Relaxed structures from a DFT study of InCl3 adsorbed on α-cristobalite SiO2(101) with 2.4 OSiMe3 and 2.4 OH per nm²

They can include metastable forms and reference structures, such as a clean host or a free molecule. Learned potentials proposed many of the starting structures, and made any amorphous part.

A slab (C12Cl3H48InO64Si36), relaxed in r2SCAN+rVV10 with the first 40 atoms held:
164
Lattice="12.8567 0 0 -2.0524 12.6918 0 0 0 33" pbc="T T F"
H 7.08 2.814 5
H 3.353 5.987 5
H -0.375 9.16 5
H 8.755 12.333 5
H 1.73 0.184 5.474
H 10.859 3.357 5.474
H 7.132 6.53 5.474
H 3.405 9.703 5.474
O 5.86 1.102 6.332
O 2.133 4.275 6.332
O 11.262 7.448 6.332
O 7.535 10.621 6.332
Si 6.589 2.542 6.355
Si 2.862 5.715 6.355
Si -0.866 8.888 6.355
Si 8.264 12.061 6.355
Si 2.254 0.294 6.843
O 9.267 0.518 6.773
Si 11.383 3.467 6.843
O 5.539 3.691 6.773
Si 7.656 6.64 6.843
O 1.812 6.864 6.773
Si 3.929 9.813 6.843
O 10.941 10.037 6.773
O 0 2.816 6.898
O 9.129 5.989 6.898
O 5.402 9.162 6.898
O 1.675 12.335 6.898
Si 5.232 0.017 7.345
O 2.383 1.84 7.29
Si 1.505 3.19 7.345
O 11.512 5.013 7.29
Si 10.634 6.363 7.345
O 7.785 8.186 7.29
Si 6.907 9.536 7.345
O 4.058 11.358 7.29
O 7.806 2.577 7.414
O 4.078 5.75 7.414
O 0.351 8.923 7.414
O 9.48 12.096 7.414
Si 9.104 1.723 7.835
Si 5.378 4.894 7.84
Si 1.648 8.067 7.836
O 10.414 2.667 7.865
O 6.683 5.845 7.863
O 2.955 9.015 7.864
Si 10.778 11.235 7.852
O -0.777 12.194 7.867
O 10.688 6.995 8.829
O 6.949 10.158 8.842
O 5.253 0.614 8.852
O 1.51 3.79 8.863
O 8.893 1.125 9.313
O 5.187 4.283 9.317
O 1.423 7.449 9.303
O 10.588 10.649 9.347
O 9.779 4.96 10.203
O 5.96 8.15 10.183
O 0.621 1.812 10.318
Si 10.349 6.47 10.317
Si 6.575 9.637 10.328
O 2.191 11.333 10.251
Si 4.89 0.118 10.352
Si 1.226 3.32 10.384
O 3.696 6.902 10.541
O 11.136 0.616 10.616
O 7.461 3.801 10.606
Si 5.936 4.297 10.748
Si 2.196 7.46 10.718
O -0.077 10.092 10.742
Si 9.603 1.127 10.756
Si -1.603 10.595 10.821
O 3.8 1.107 11.021
O 9.21 7.403 10.972
O 5.467 10.596 11.009
O 0.113 4.233 11.139
Si 12.6 0.821 11.225
Si 8.93 4.04 11.237
O 11.678 6.525 11.224
Si 5.145 7.188 11.199
O 6.208 0.147 11.276
O 2.561 3.375 11.28
O 2.237 8.953 11.332
O 7.869 9.636 11.28
Si 1.425 10.352 11.291
O 9.67 2.61 11.397
O 5.933 5.79 11.376
O -1.593 12.1 11.469
O 8.791 0.132 11.704
O 5.157 3.278 11.714
O 1.413 6.47 11.711
O 10.425 9.598 11.766
Si 3.768 2.472 11.885
Si 0.02 5.678 11.895
Si 9.06 8.735 11.892
Si 5.38 11.966 11.874
O 8.908 4.692 12.716
O 5.029 7.838 12.677
O 12.509 1.516 12.755
H 12.251 2.451 12.787
H 8.572 5.587 12.828
H 4.729 8.749 12.761
O 1.464 10.938 12.791
H -0.086 8.544 13.241
H 0.769 11.491 13.163
O 3.55 2.162 13.445
O 8.761 8.241 13.379
O 5.166 11.608 13.42
H 6.528 1.965 13.514
O -0.217 5.482 13.469
H 3.947 5.275 13.609
Cl 8.677 11.517 13.812
H 8.23 1.715 13.927
H 11.155 8.221 13.865
H 5.421 4.451 14.123
C -0.646 8.232 14.126
C 7.205 1.615 14.298
H 2.362 7.134 14.266
H 1.086 3.777 14.375
C 4.4 4.702 14.421
H 6.465 9.82 14.645
In 12.199 0.41 14.665
H 7.187 5.85 14.663
Si -0.017 6.59 14.721
H 2.361 12.614 14.684
Si 3.474 3.133 14.805
Si 4.847 12.529 14.785
Si 8.222 8.075 14.947
H 5.769 8.211 14.88
H -0.497 9.006 14.884
H 7.117 2.296 15.147
H 8.883 5.643 15.113
C 1.778 6.847 15.143
H 2.969 11.016 15.105
Cl -0.588 12.238 15.133
C 1.67 3.338 15.184
C 6.57 8.882 15.19
H 4.459 5.359 15.292
C 7.996 6.255 15.277
C 3.111 12.087 15.274
H 1.284 2.341 15.405
H 2.253 5.982 15.601
H 9.787 9.793 15.817
Cl 11.166 2.093 15.884
H 1.836 7.675 15.857
H 7.017 12.042 15.934
H 10.849 5.8 15.972
H 1.505 3.934 16.082
C 9.477 8.792 16.122
H 5.255 2.073 16.228
C -0.94 5.896 16.174
H 10.37 8.175 16.207
C 5.965 12.107 16.21
C 4.204 2.338 16.317
H 7.694 6.123 16.321
H 6.44 9.097 16.253
H 2.928 12.29 16.329
H -0.568 4.902 16.426
H 3.643 1.45 16.609
H 5.673 11.174 16.692
H 7.918 0.215 16.952
H 4.113 3.067 17.128
H -0.819 6.534 17.053
H 9.029 8.867 17.117

A slab (C12Cl3H48InO64Si36), relaxed in r2SCAN+rVV10 with the first 40 atoms held:
164
Lattice="12.8567 0 0 -2.0524 12.6918 0 0 0 33" pbc="T T F"
H 7.08 2.814 5
H 3.353 5.987 5
H -0.375 9.16 5
H 8.755 12.333 5
H 1.73 0.184 5.474
H 10.859 3.357 5.474
H 7.132 6.53 5.474
H 3.405 9.703 5.474
O 5.86 1.102 6.332
O 2.133 4.275 6.332
O 11.262 7.448 6.332
O 7.535 10.621 6.332
Si 6.589 2.542 6.355
Si 2.862 5.715 6.355
Si -0.866 8.888 6.355
Si 8.264 12.061 6.355
Si 2.254 0.294 6.843
O 9.267 0.518 6.773
Si 11.383 3.467 6.843
O 5.539 3.691 6.773
Si 7.656 6.64 6.843
O 1.812 6.864 6.773
Si 3.929 9.813 6.843
O 10.941 10.037 6.773
O 0 2.816 6.898
O 9.129 5.989 6.898
O 5.402 9.162 6.898
O 1.675 12.335 6.898
Si 5.232 0.017 7.345
O 2.383 1.84 7.29
Si 1.505 3.19 7.345
O 11.512 5.013 7.29
Si 10.634 6.363 7.345
O 7.785 8.186 7.29
Si 6.907 9.536 7.345
O 4.058 11.358 7.29
O 7.806 2.577 7.414
O 4.078 5.75 7.414
O 0.351 8.923 7.414
O 9.48 12.096 7.414
Si 9.102 1.721 7.836
Si 1.65 8.069 7.835
Si 10.78 11.24 7.84
O 10.41 2.669 7.865
Si 5.376 4.889 7.852
O 6.678 5.848 7.867
O 2.959 9.014 7.864
O -0.772 12.191 7.863
O 5.286 0.65 8.829
O 1.546 3.812 8.842
O 10.654 6.961 8.852
O 6.914 10.136 8.863
O 8.879 1.102 9.303
O 5.186 4.303 9.347
O 1.439 7.471 9.312
O 10.591 10.629 9.317
O 0.555 1.806 10.183
O 9.639 4.99 10.248
O 2.323 11.308 10.203
Si 4.945 0.126 10.317
Si 1.171 3.293 10.328
O 6.016 8.162 10.319
Si 10.288 6.466 10.352
Si 6.625 9.669 10.384
O 11.149 0.553 10.544
O 3.68 6.956 10.618
O 0.007 10.146 10.609
Si 9.65 1.115 10.719
O 7.377 3.742 10.744
Si -1.518 10.644 10.748
Si 5.851 4.25 10.821
Si 2.149 7.473 10.755
O 3.806 1.06 10.969
O 0.063 4.252 11.008
O 9.2 7.456 11.021
O 5.513 10.585 11.135
O 6.274 0.184 11.225
Si 12.599 0.841 11.199
Si 5.144 7.167 11.225
Si 1.477 10.386 11.237
O 9.695 2.609 11.327
O 2.464 3.292 11.281
Si 8.879 4.006 11.29
O 11.605 6.492 11.278
O 7.958 9.722 11.283
O 2.219 8.957 11.393
O -1.519 12.137 11.375
O 5.865 5.756 11.466
O 8.865 0.129 11.714
O 1.333 6.481 11.702
O 10.556 9.627 11.713
O 5.02 3.256 11.766
Si 3.655 2.392 11.891
Si -0.025 5.623 11.873
Si 9.168 8.821 11.886
Si 5.42 12.028 11.894
O 12.484 1.492 12.677
O 1.456 11.036 12.717
H 12.185 2.404 12.76
O 8.921 4.589 12.791
O 5.051 7.86 12.756
H 4.788 8.793 12.79
H 1.114 11.928 12.831
H 7.363 2.2 13.247
H 8.229 5.145 13.163
O 3.357 1.897 13.378
O -0.235 5.267 13.42
O 8.953 8.514 13.447
H -0.923 8.32 13.497
O 5.181 11.828 13.469
H 9.332 11.627 13.593
Cl 3.274 5.169 13.814
H 5.745 1.872 13.863
H 0.778 8.069 13.91
C 6.799 1.885 14.129
H 10.813 10.816 14.108
H 9.808 0.79 14.269
C -0.247 7.973 14.282
H 6.487 10.126 14.384
C 9.792 11.062 14.408
H 1.065 3.485 14.645
Si 7.43 0.243 14.722
H 9.818 6.288 14.677
In 4.751 6.747 14.664
H -0.275 12.201 14.653
Si -0.554 6.198 14.779
Si 8.877 9.49 14.804
Si 2.815 1.731 14.945
H 0.363 1.878 14.875
H 6.944 2.657 14.889
C 9.223 0.503 15.147
H 10.422 4.689 15.1
Cl 6.878 5.89 15.118
H -0.332 8.659 15.127
H 1.419 11.992 15.111
C 1.166 2.546 15.187
C 7.075 9.687 15.19
C 10.566 5.759 15.268
H 9.849 11.726 15.273
C 0.532 12.604 15.272
H 6.691 8.689 15.412
H 7.648 12.333 15.606
H 4.381 3.444 15.826
H 9.28 1.333 15.859
H 1.619 5.732 15.927
Cl 3.729 8.429 15.896
H 3.386 12.139 15.966
C 4.071 2.441 16.124
H 6.911 10.282 16.09
H 4.963 1.823 16.204
C 0.567 5.785 16.205
H 10.671 8.44 16.217
C 4.452 12.236 16.172
H 1.035 2.759 16.251
H 10.381 5.964 16.323
C 9.621 8.706 16.314
H 0.224 12.471 16.314
H 4.824 11.241 16.422
H 9.063 7.82 16.618
H 0.287 4.848 16.686
H 0.46 6.583 16.947
H 6.622 0.18 17.053
H 3.623 2.508 17.119
H 9.538 9.441 17.122

A slab (C12Cl3H48InO64Si36), relaxed in r2SCAN+rVV10 with the first 40 atoms held:
164
Lattice="12.8567 0 0 -2.0524 12.6918 0 0 0 33" pbc="T T F"
H 7.08 2.814 5
H 3.353 5.987 5
H -0.375 9.16 5
H 8.755 12.333 5
H 1.73 0.184 5.474
H 10.859 3.357 5.474
H 7.132 6.53 5.474
H 3.405 9.703 5.474
O 5.86 1.102 6.332
O 2.133 4.275 6.332
O 11.262 7.448 6.332
O 7.535 10.621 6.332
Si 6.589 2.542 6.355
Si 2.862 5.715 6.355
Si -0.866 8.888 6.355
Si 8.264 12.061 6.355
Si 2.254 0.294 6.843
O 9.267 0.518 6.773
Si 11.383 3.467 6.843
O 5.539 3.691 6.773
Si 7.656 6.64 6.843
O 1.812 6.864 6.773
Si 3.929 9.813 6.843
O 10.941 10.037 6.773
O 0 2.816 6.898
O 9.129 5.989 6.898
O 5.402 9.162 6.898
O 1.675 12.335 6.898
Si 5.232 0.017 7.345
O 2.383 1.84 7.29
Si 1.505 3.19 7.345
O 11.512 5.013 7.29
Si 10.634 6.363 7.345
O 7.785 8.186 7.29
Si 6.907 9.536 7.345
O 4.058 11.358 7.29
O 7.806 2.577 7.414
O 4.078 5.75 7.414
O 0.351 8.923 7.414
O 9.48 12.096 7.414
Si 9.104 1.723 7.835
Si 5.378 4.894 7.84
Si 1.648 8.067 7.836
O 10.414 2.667 7.865
O 6.683 5.845 7.863
O 2.955 9.015 7.864
Si 10.778 11.235 7.852
O -0.777 12.194 7.867
O 10.688 6.995 8.829
O 6.95 10.157 8.843
O 5.254 0.614 8.852
O 1.512 3.789 8.864
O 8.893 1.125 9.312
O 5.187 4.284 9.317
O 1.423 7.449 9.303
O 10.587 10.649 9.347
O 9.777 4.961 10.203
O 5.96 8.15 10.183
O 2.186 11.334 10.246
O 0.614 1.814 10.318
Si 10.347 6.471 10.317
Si 6.575 9.637 10.329
Si 4.887 0.118 10.352
Si 1.223 3.321 10.384
O 3.695 6.902 10.541
O 11.133 0.611 10.619
O 7.46 3.8 10.608
Si 5.934 4.298 10.749
Si 2.195 7.461 10.718
O -0.078 10.089 10.742
Si 9.601 1.127 10.756
Si -1.604 10.595 10.821
O 3.798 1.108 11.018
O 9.208 7.404 10.97
O 5.466 10.597 11.006
O 0.11 4.237 11.136
Si 12.598 0.821 11.225
Si 8.929 4.04 11.237
O 11.676 6.528 11.225
Si 5.144 7.188 11.199
O 6.202 0.143 11.281
O 2.554 3.373 11.286
O 2.238 8.954 11.33
O 7.867 9.636 11.284
Si 1.424 10.352 11.289
O 9.67 2.611 11.395
O 5.932 5.79 11.377
O -1.592 12.101 11.467
O 8.785 0.135 11.704
O 5.153 3.28 11.714
O 1.411 6.472 11.711
O 10.423 9.6 11.766
Si 3.766 2.472 11.886
Si 0.018 5.68 11.894
Si 9.059 8.735 11.892
Si 5.378 11.966 11.875
O 8.906 4.691 12.716
O 5.026 7.838 12.677
O 12.506 1.514 12.756
H 12.247 2.448 12.79
H 8.568 5.585 12.828
H 4.728 8.749 12.761
O 1.466 10.94 12.788
H -0.085 8.548 13.243
H 0.77 11.492 13.161
O 3.554 2.159 13.447
O 8.765 8.239 13.38
O 5.17 11.605 13.421
H 6.518 1.961 13.52
O -0.219 5.483 13.469
H 3.982 5.269 13.626
Cl 8.675 11.514 13.811
H 8.222 1.716 13.924
H 11.158 8.22 13.869
H 5.446 4.431 14.143
C -0.643 8.233 14.129
H 2.364 7.138 14.238
C 7.199 1.612 14.3
H 1.103 3.788 14.38
C 4.426 4.688 14.438
In 12.203 0.401 14.662
H 7.212 5.838 14.688
Si -0.008 6.592 14.718
H 6.473 9.812 14.663
H 2.365 12.592 14.694
Si 3.485 3.125 14.812
Si 4.851 12.524 14.787
H 5.784 8.196 14.87
H -0.494 9.006 14.888
Si 8.236 8.071 14.95
H 8.918 5.647 15.105
C 1.791 6.849 15.122
H 2.986 10.998 15.111
Cl -0.579 12.233 15.116
H 7.114 2.291 15.15
C 1.683 3.344 15.189
C 6.579 8.867 15.196
H 4.485 5.34 15.312
C 8.029 6.251 15.287
C 3.12 12.069 15.281
H 1.286 2.352 15.411
H 2.273 5.985 15.572
H 1.858 7.676 15.836
H 9.801 9.797 15.811
Cl 11.186 2.084 15.895
H 7.031 12.065 15.926
H 10.868 5.813 15.992
H 1.523 3.942 16.088
C 9.49 8.798 16.121
H 5.255 2.048 16.234
C -0.919 5.9 16.181
H 10.383 8.181 16.211
C 5.98 12.11 16.207
C 4.205 2.316 16.32
H 7.748 6.118 16.336
H 6.44 9.066 16.261
H 2.937 12.269 16.338
H -0.552 4.902 16.426
H 3.64 1.428 16.603
H 5.707 11.168 16.683
H 7.921 0.21 16.954
H 4.113 3.04 17.137
H -0.782 6.536 17.06
H 9.041 8.879 17.115

A slab (C12Cl3H48InO64Si36), relaxed in r2SCAN+rVV10 with the first 40 atoms held:
164
Lattice="12.8567 0 0 -2.0524 12.6918 0 0 0 33" pbc="T T F"
H 7.08 2.814 5
H 3.353 5.987 5
H -0.375 9.16 5
H 8.755 12.333 5
H 1.73 0.184 5.474
H 10.859 3.357 5.474
H 7.132 6.53 5.474
H 3.405 9.703 5.474
O 5.86 1.102 6.332
O 2.133 4.275 6.332
O 11.262 7.448 6.332
O 7.535 10.621 6.332
Si 6.589 2.542 6.355
Si 2.862 5.715 6.355
Si -0.866 8.888 6.355
Si 8.264 12.061 6.355
Si 2.254 0.294 6.843
O 9.267 0.518 6.773
Si 11.383 3.467 6.843
O 5.539 3.691 6.773
Si 7.656 6.64 6.843
O 1.812 6.864 6.773
Si 3.929 9.813 6.843
O 10.941 10.037 6.773
O 0 2.816 6.898
O 9.129 5.989 6.898
O 5.402 9.162 6.898
O 1.675 12.335 6.898
Si 5.232 0.017 7.345
O 2.383 1.84 7.29
Si 1.505 3.19 7.345
O 11.512 5.013 7.29
Si 10.634 6.363 7.345
O 7.785 8.186 7.29
Si 6.907 9.536 7.345
O 4.058 11.358 7.29
O 7.806 2.577 7.414
O 4.078 5.75 7.414
O 0.351 8.923 7.414
O 9.48 12.096 7.414
Si 9.102 1.72 7.836
Si 5.375 4.892 7.843
Si 1.648 8.069 7.838
O 10.411 2.668 7.867
O 6.682 5.843 7.866
O 2.957 9.015 7.865
Si 10.778 11.234 7.854
O -0.775 12.191 7.866
O 5.281 0.619 8.843
O 10.683 7.009 8.826
O 6.961 10.15 8.844
O 1.519 3.802 8.854
O 8.872 1.113 9.309
O 5.163 4.293 9.324
O 1.427 7.48 9.318
O 10.586 10.643 9.346
O 9.629 5.064 10.187
O 5.879 8.224 10.235
Si 4.842 0.176 10.332
O 0.493 1.886 10.29
Si 10.264 6.548 10.315
Si 6.523 9.702 10.332
O 2.123 11.398 10.261
Si 1.132 3.371 10.366
O 11.083 0.576 10.65
O 3.642 6.924 10.643
O 7.382 3.763 10.664
Si 9.583 1.163 10.752
Si 5.875 4.325 10.773
Si 2.147 7.515 10.76
O -0.115 10.098 10.796
Si -1.626 10.664 10.831
O 3.745 1.221 10.883
O 9.15 7.551 10.914
O 5.412 10.728 10.904
O 0.032 4.361 11.024
Si 8.869 4.074 11.221
Si 5.111 7.221 11.248
O 6.117 0.226 11.321
Si 12.545 0.878 11.262
O 9.678 2.677 11.315
O 2.427 3.417 11.331
O 11.548 6.584 11.287
Si 1.387 10.406 11.315
O 5.933 5.835 11.36
O 2.221 9.019 11.357
O 7.769 9.734 11.352
O -1.557 12.186 11.398
O 1.299 6.58 11.748
O 8.726 0.243 11.756
Si 3.669 2.515 11.844
O 5.026 3.39 11.771
O 10.341 9.744 11.808
Si 5.321 12.045 11.839
Si -0.071 5.734 11.886
Si 9.004 8.838 11.895
O 8.858 4.71 12.707
O 12.407 1.56 12.751
H 11.888 2.381 12.777
H 8.437 5.565 12.838
O 5.045 7.823 12.752
O 1.424 11.02 12.815
H 4.656 8.692 12.887
H 0.798 11.711 13.05
O 3.461 2.022 13.359
O 8.737 8.325 13.384
H 0.062 8.545 13.398
O 5.141 11.607 13.376
O -0.276 5.447 13.453
H 7.735 2 13.762
H 11.244 8.254 13.868
H 6.019 1.652 14.009
H 4.003 4.97 14.204
C -0.581 8.199 14.212
H 7.739 12.682 14.321
H 0.948 3.58 14.384
H 2.365 6.807 14.389
H 6.349 9.72 14.424
C 7.012 1.556 14.452
H 7.031 5.898 14.485
Cl 10.522 2.891 14.676
Si -0.072 6.493 14.75
Cl 10.892 11.807 14.695
H 1.139 1.853 14.762
H 5.343 3.969 14.763
Si 5.377 12.466 14.784
Si 3.279 2.682 14.87
Si 8.147 8.065 14.917
C 4.299 4.233 14.953
H 8.688 5.597 15.042
H -0.467 8.915 15.031
C 1.426 2.874 15.063
H 5.694 8.244 15.122
C 7.822 6.248 15.157
C 1.723 6.554 15.236
C 6.525 8.948 15.172
C 7.204 12.384 15.231
In 11.903 1.116 15.33
H 7.044 2.152 15.369
H 7.551 11.401 15.543
H 2.067 5.611 15.658
H 3.27 11.653 15.738
H 4.247 4.711 15.933
H 10.728 5.752 15.941
H 9.429 0.409 16.042
H 3.296 0.484 15.986
H 1.862 7.325 15.999
H 9.596 9.747 16.02
H 1.127 3.069 16.094
H 10.323 8.148 16.125
C 4.31 11.666 16.07
H 4.862 1.283 16.182
C 3.786 1.447 16.154
C 11.79 5.833 16.172
H 7.443 6.112 16.175
C 9.377 8.686 16.161
H 6.514 9.417 16.158
H 4.617 10.633 16.236
H -0.724 4.836 16.459
H -0.956 6.486 17.042
H 4.355 12.191 17.027
H 3.476 1.798 17.142
H 8.961 8.559 17.165
Cl 12.095 1.249 17.671

A slab (C12Cl3H48InO64Si36), relaxed in r2SCAN+rVV10 with the first 40 atoms held:
164
Lattice="12.8567 0 0 -2.0524 12.6918 0 0 0 33" pbc="T T F"
H 7.08 2.814 5
H 3.353 5.987 5
H -0.375 9.16 5
H 8.755 12.333 5
H 1.73 0.184 5.474
H 10.859 3.357 5.474
H 7.132 6.53 5.474
H 3.405 9.703 5.474
O 5.86 1.102 6.332
O 2.133 4.275 6.332
O 11.262 7.448 6.332
O 7.535 10.621 6.332
Si 6.589 2.542 6.355
Si 2.862 5.715 6.355
Si -0.866 8.888 6.355
Si 8.264 12.061 6.355
Si 2.254 0.294 6.843
O 9.267 0.518 6.773
Si 11.383 3.467 6.843
O 5.539 3.691 6.773
Si 7.656 6.64 6.843
O 1.812 6.864 6.773
Si 3.929 9.813 6.843
O 10.941 10.037 6.773
O 0 2.816 6.898
O 9.129 5.989 6.898
O 5.402 9.162 6.898
O 1.675 12.335 6.898
Si 5.232 0.017 7.345
O 2.383 1.84 7.29
Si 1.505 3.19 7.345
O 11.512 5.013 7.29
Si 10.634 6.363 7.345
O 7.785 8.186 7.29
Si 6.907 9.536 7.345
O 4.058 11.358 7.29
O 7.806 2.577 7.414
O 4.078 5.75 7.414
O 0.351 8.923 7.414
O 9.48 12.096 7.414
Si 9.103 1.72 7.841
Si 5.376 4.891 7.847
Si 1.648 8.07 7.834
O 10.41 2.671 7.866
O 6.682 5.843 7.866
O 2.958 9.014 7.866
Si 10.777 11.234 7.851
O -0.775 12.19 7.865
O 5.296 0.637 8.836
O 10.676 6.994 8.832
O 6.963 10.152 8.84
O 1.499 3.799 8.859
O 8.887 1.123 9.321
O 5.17 4.297 9.332
O 1.417 7.487 9.317
O 10.587 10.622 9.333
O 9.638 5.056 10.247
O 5.919 8.207 10.243
O 2.123 11.401 10.201
Si 4.849 0.176 10.316
O 0.465 1.896 10.313
Si 10.257 6.548 10.323
Si 6.535 9.7 10.329
Si 1.124 3.366 10.377
O 3.649 6.945 10.606
O 11.082 0.573 10.692
O 7.376 3.784 10.699
Si 2.159 7.537 10.745
Si 9.58 1.151 10.777
Si 5.86 4.323 10.793
O -0.097 10.078 10.767
Si -1.604 10.657 10.808
O 3.74 1.2 10.881
O 9.15 7.561 10.91
O 5.406 10.706 10.893
O 0.046 4.375 11.06
Si 5.107 7.231 11.247
O 6.107 0.197 11.324
Si 12.553 0.865 11.301
O 2.433 3.413 11.32
Si 8.862 4.066 11.271
O 11.554 6.608 11.284
O 7.79 9.758 11.337
Si 1.401 10.425 11.275
O 9.654 2.66 11.366
O 5.893 5.828 11.395
O 2.228 9.035 11.355
O -1.525 12.175 11.36
O 8.709 0.22 11.757
Si 3.657 2.494 11.85
O 5.018 3.363 11.773
O 1.313 6.607 11.75
O 10.368 9.746 11.801
Si 5.313 12.014 11.845
Si -0.06 5.768 11.869
Si 9.018 8.857 11.882
O 4.991 7.856 12.736
O 12.501 1.417 12.82
O 8.86 4.679 12.77
H 4.702 8.768 12.845
O 1.439 11.068 12.764
H 8.466 5.542 12.927
H 1.096 11.958 12.895
H 11.951 2.18 13.026
H 0.049 8.682 13.255
O 3.426 1.977 13.35
O 8.757 8.351 13.371
O 5.129 11.538 13.366
O -0.268 5.573 13.472
H 7.615 1.901 13.796
H 11.308 8.349 13.918
H 5.904 1.549 14.041
C -0.484 8.349 14.148
H 1.094 3.745 14.172
H 4.133 4.893 14.223
H 2.539 6.91 14.218
H 11.186 3.622 14.348
C 6.896 1.45 14.487
Si 0.136 6.684 14.623
H 6.308 9.598 14.597
H 7.728 12.518 14.579
H 9.572 2.999 14.758
H 5.396 3.814 14.806
Si 5.277 12.361 14.815
H 10.988 1.907 14.864
Si 3.215 2.665 14.862
H -0.295 9.084 14.933
H 0.823 2.211 15.001
C 10.633 2.928 14.982
C 1.425 3.122 15.003
C 4.365 4.13 14.971
H 7.633 5.826 14.983
H 5.875 7.936 14.988
Si 8.328 8.202 14.972
H 9.398 5.955 15.065
C 1.916 6.684 15.086
C 6.567 8.744 15.224
H 6.918 2.038 15.409
C 8.463 6.401 15.406
C 7.045 12.284 15.4
H 2.234 5.732 15.505
H 9.646 10.232 15.529
H 3.095 11.521 15.591
H 2.086 7.459 15.838
H 7.32 11.311 15.805
H 3.08 0.452 15.941
H 1.229 3.644 15.943
H 4.314 4.603 15.956
C 9.481 9.254 15.988
C 4.113 11.511 15.985
C 3.606 1.387 16.148
H 10.452 8.779 16.131
H 4.411 10.469 16.114
H 9.257 0.334 16.188
H 4.67 1.171 16.227
H 6.417 9.03 16.268
Cl -0.899 6.137 16.386
H 8.418 6.265 16.49
In 10.987 3.527 16.999
H 9.055 9.42 16.981
H 4.102 11.981 16.97
H 3.26 1.741 17.122
Cl -0.064 2.86 18.343
Cl 9.279 4.303 18.415

A slab (C12H48O64Si36), relaxed in r2SCAN+rVV10 with the first 40 atoms held:
160
Lattice="12.8567 0 0 -2.0524 12.6918 0 0 0 29" pbc="T T F"
H 7.08 2.814 5
H 3.353 5.987 5
H -0.375 9.16 5
H 8.755 12.333 5
H 1.73 0.184 5.474
H 10.859 3.357 5.474
H 7.132 6.53 5.474
H 3.405 9.703 5.474
O 5.86 1.102 6.332
O 2.133 4.275 6.332
O 11.262 7.448 6.332
O 7.535 10.621 6.332
Si 6.589 2.542 6.355
Si 2.862 5.715 6.355
Si -0.866 8.888 6.355
Si 8.264 12.061 6.355
Si 2.254 0.294 6.843
O 9.267 0.518 6.773
Si 11.383 3.467 6.843
O 5.539 3.691 6.773
Si 7.656 6.64 6.843
O 1.812 6.864 6.773
Si 3.929 9.813 6.843
O 10.941 10.037 6.773
O 0 2.816 6.898
O 9.129 5.989 6.898
O 5.402 9.162 6.898
O 1.675 12.335 6.898
Si 5.232 0.017 7.345
O 2.383 1.84 7.29
Si 1.505 3.19 7.345
O 11.512 5.013 7.29
Si 10.634 6.363 7.345
O 7.785 8.186 7.29
Si 6.907 9.536 7.345
O 4.058 11.358 7.29
O 7.806 2.577 7.414
O 4.078 5.75 7.414
O 0.351 8.923 7.414
O 9.48 12.096 7.414
Si 9.103 1.723 7.839
Si 1.649 8.068 7.835
Si 10.779 11.237 7.847
O 10.412 2.67 7.866
Si 5.376 4.889 7.854
O 6.68 5.844 7.865
O 2.956 9.017 7.866
O -0.773 12.19 7.866
O 5.275 0.654 8.828
O 1.537 3.804 8.846
O 10.683 6.981 8.836
O 6.92 10.147 8.851
O 8.884 1.139 9.323
O 5.185 4.294 9.344
O 1.427 7.469 9.31
O 10.582 10.641 9.333
O 9.577 5.057 10.233
O 2.16 11.411 10.219
Si 4.851 0.203 10.317
O 0.481 1.875 10.258
Si 1.11 3.361 10.34
Si 10.243 6.529 10.321
O 5.891 8.232 10.303
Si 6.526 9.716 10.36
O 11.091 0.591 10.665
O 3.641 6.922 10.654
O -0.078 10.113 10.726
Si 9.595 1.179 10.77
O 7.346 3.75 10.787
Si 5.836 4.322 10.828
Si 2.143 7.506 10.752
Si -1.59 10.668 10.797
O 3.739 1.217 10.9
O -0.001 4.371 10.938
O 9.136 7.557 10.887
O 5.427 10.72 10.998
O 6.137 0.252 11.285
Si 12.56 0.879 11.271
O 2.373 3.409 11.34
Si 8.846 4.076 11.3
O 11.515 6.573 11.311
Si 5.096 7.227 11.295
O 2.229 9.015 11.335
O 7.822 9.774 11.321
Si 1.42 10.411 11.258
O 9.665 2.682 11.372
O 5.902 5.834 11.406
O -1.543 12.176 11.389
O 1.272 6.584 11.737
O 8.741 0.245 11.758
O 4.946 3.4 11.808
Si -0.084 5.711 11.847
Si 9.045 8.854 11.847
O 10.407 9.723 11.778
Si 3.601 2.505 11.876
Si 5.322 12.083 11.868
O 12.5 1.487 12.774
O 8.887 4.715 12.791
O 4.995 7.829 12.798
O 1.453 11.021 12.76
H 12.121 2.363 12.898
H 8.534 5.602 12.919
H 4.615 8.705 12.912
H 1.01 11.86 12.921
O 3.33 1.988 13.366
H 7.479 2.164 13.408
O -0.26 5.333 13.399
O 8.799 8.344 13.351
O 5.099 11.769 13.429
H 0.216 8.465 13.643
H 5.795 1.883 13.845
H 11.382 8.067 13.951
C 6.819 1.819 14.209
H 9.303 11.314 14.152
H 2.435 6.644 14.299
H 0.997 3.519 14.356
C -0.468 8.017 14.368
H 6.352 9.991 14.393
H 9.743 0.489 14.483
H -0.542 12.378 14.458
Si 7.313 0.107 14.739
H 10.672 10.334 14.675
Si 0.038 6.265 14.755
Si 2.713 1.795 14.892
Si 8.599 9.03 14.858
C 9.631 10.582 14.895
H 6.928 2.529 15.033
H 0.279 2.112 15.134
C 1.148 2.77 15.133
H 6.253 8.359 15.053
C 6.785 9.31 15.127
H 1.082 11.999 15.071
C 2.296 -0.001 15.154
C 1.86 6.273 15.152
C 9.083 0.2 15.304
H -0.437 8.643 15.264
H 2.251 5.292 15.42
H 7.396 11.955 15.721
H 10.834 5.42 15.803
H 3.141 12.039 15.773
H 4.279 3.421 15.898
H 9.6 11.07 15.872
H 8.726 6.837 15.99
H 2.05 6.947 15.992
H 9.168 0.967 16.078
H 4.882 1.781 16.13
C 3.982 2.392 16.117
H 1.184 3.287 16.095
C 11.877 5.503 16.112
H 10.265 7.691 16.131
C 9.184 7.818 16.137
H 6.603 9.722 16.123
C 4.189 12.072 16.074
H -0.174 12.578 16.159
H -0.624 4.499 16.343
H 4.503 11.047 16.283
H -0.945 6.094 17.03
H 4.258 12.64 17.004
H 3.551 2.377 17.122
H 8.894 8.167 17.132
